Relaxed crystal structures

BaHfTe3 (Pnma), relaxed in r2SCAN:
{"group": "Pnma", "cell": {"a": 9.841, "b": 4.3, "c": 16.097}, "sites": [["Ba", "4c", 0.4386, 0.25, 0.8251], ["Hf", "4c", 0.1633, 0.25, 0.057], ["Te", "4c", 0.2836, 0.25, 0.2143], ["Te", "4c", 0.166, 0.25, 0.4938], ["Te", "4c", 0.0237, 0.25, 0.8948]]}

HfTe4 (Cccm), relaxed in r2SCAN+rVV10:
{"group": "Cccm", "cell": {"a": 6.288, "b": 14.904, "c": 7.305}, "sites": [["Hf", "4a", 0, 0, 0.25], ["Te", "8l", 0.0877, 0.1514, 0], ["Te", "8l", 0.1786, 0.5834, 0]]}

RaHfTe3 (Pnma), relaxed in r2SCAN+rVV10:
{"group": "Pnma", "cell": {"a": 9.816, "b": 4.316, "c": 16.343}, "sites": [["Ra", "4c", 0.4309, 0.25, 0.8269], ["Hf", "4c", 0.1601, 0.25, 0.0576], ["Te", "4c", 0.2848, 0.25, 0.211], ["Te", "4c", 0.1692, 0.25, 0.4968], ["Te", "4c", 0.0282, 0.25, 0.8952]]}

Cs2Hf2Te5 (C2/m), relaxed in r2SCAN+rVV10:
{"group": "C2/m", "cell": {"a": 17.75, "b": 4.135, "c": 9.568, "beta": 107.42}, "sites": [["Cs", "4i", 0.1122, 0, 0.3942], ["Hf", "4i", 0.1381, 0, 0.9225], ["Te", "2a", 0, 0, 0], ["Te", "4i", 0.2908, 0, 0.8576], ["Te", "4i", 0.4139, 0, 0.2914]]}

BaHfTe3 (Cmcm), relaxed in r2SCAN:
{"group": "Cmcm", "cell": {"a": 4.279, "b": 14.433, "c": 10.972}, "sites": [["Ba", "4c", 0, 0.2563, 0.25], ["Hf", "4a", 0, 0, 0], ["Te", "4c", 0, 0.9454, 0.25], ["Te", "8f", 0, 0.6328, 0.4536]]}

RaHfTe3 (Cmcm), relaxed in r2SCAN+rVV10:
{"group": "Cmcm", "cell": {"a": 4.295, "b": 14.531, "c": 11.047}, "sites": [["Ra", "4c", 0, 0.2551, 0.25], ["Hf", "4a", 0, 0, 0], ["Te", "4c", 0, 0.9504, 0.25], ["Te", "8f", 0, 0.6314, 0.4561]]}
